Relaxed structures from a DFT study of the aqueous cleavage of the Ge-H bond of Ge(SiH3)(OH)2-H (a cluster model of SiGe) by OH⁻; 3 further explicit waters

They can include metastable forms and fragments. Learned potentials proposed many of the starting structures.

The reactants' complex (1 Ge, 13 H, 6 O and 1 Si atoms, charge -1, singlet), relaxed in B3LYP-D4 in a continuum of water:
21
pbc="F F F"
O -1.458 0.018 -0.121
Ge -0.261 -0.876 -1.048
O 1.246 -1.127 -0.009
Si 0.422 0.365 -2.99
H -0.7 -2.339 -1.302
O 0.379 -2.191 2.409
O 2.111 1.45 0.622
O -0.473 2.284 0.635
O -2.144 -1.003 2.157
H -1.902 -0.618 1.241
H 1.635 -0.253 0.231
H 0.944 1.692 -2.572
H 1.488 -0.35 -3.742
H -0.734 0.58 -3.902
H 0.753 -1.846 1.565
H 2.442 1.522 1.53
H 1.191 1.825 0.652
H -0.654 2.93 -0.064
H -0.537 -1.829 2.409
H -0.896 1.407 0.312
H -2.854 -1.639 1.985

The products' complex (1 Ge, 13 H, 6 O and 1 Si atoms, charge -1, singlet), relaxed in B3LYP-D4 in a continuum of water:
21
pbc="F F F"
O 0.437 -1.184 -0.779
Ge -0.103 0.452 -0.55
O -1.889 0.416 -0.963
Si 1.011 2.2 -1.755
H -2.39 3.498 -0.566
O -0.033 0.91 1.215
O 2.433 -1.772 0.825
O 0.328 -1.522 2.658
O -1.08 -2.826 0.606
H 0.042 0.105 1.779
H -2.285 1.301 -0.913
H 0.776 2.023 -3.21
H 0.492 3.523 -1.328
H 2.468 2.128 -1.48
H -2.941 3.444 -1.09
H 1.702 -1.56 0.156
H 2.691 -2.688 0.643
H -0.301 -2.025 2.094
H 1.18 -1.65 2.18
H -0.536 -2.204 0.019
H -2.001 -2.566 0.459

An intermediate (1 Ge, 13 H, 6 O and 1 Si atoms, charge -1, singlet), relaxed in B3LYP-D4 in a continuum of water:
21
pbc="F F F"
O 0.335 1.314 0.381
Ge 0.359 -0.189 -0.721
O 1.414 -1.101 0.696
Si 2.14 -0.23 -2.322
H -0.696 -1.295 -0.515
O -0.976 0.679 -1.926
O -1.606 0.633 2.222
O -0.273 -1.806 2.625
O -3.128 0.875 -0.24
H -0.097 2.041 -0.094
H 2.184 -0.584 0.978
H 3.452 -0.021 -1.652
H 1.973 0.818 -3.364
H 2.181 -1.553 -3.004
H -0.656 1.503 -2.324
H -1.27 -0.261 2.46
H -0.885 0.977 1.643
H 0.42 -1.55 1.942
H 0.201 -1.832 3.469
H -2.7 0.733 0.63
H -2.373 0.847 -0.884

An intermediate (1 Ge, 13 H, 6 O and 1 Si atoms, charge -1, singlet), relaxed in B3LYP-D4 in a continuum of water:
21
pbc="F F F"
O 1.125 0.78 -1.022
Ge 1.257 -0.845 -0.271
O -0.217 -1.803 -0.67
Si 3.189 -2.002 -1.063
H -0.512 2.339 0.013
O 1.318 -0.639 1.52
O -0.838 0.989 2.037
O -2.45 1.497 -1.309
O -2.457 -0.647 0.445
H 0.449 1.394 -0.582
H -1.04 -1.416 -0.271
H 3.264 -3.32 -0.389
H 4.389 -1.191 -0.746
H 3.061 -2.18 -2.529
H 0.578 -0.06 1.829
H -0.713 1.615 1.243
H -0.959 1.56 2.812
H -1.673 1.89 -0.796
H -3.167 2.14 -1.201
H -2.01 -0.166 1.175
H -2.594 0.065 -0.225
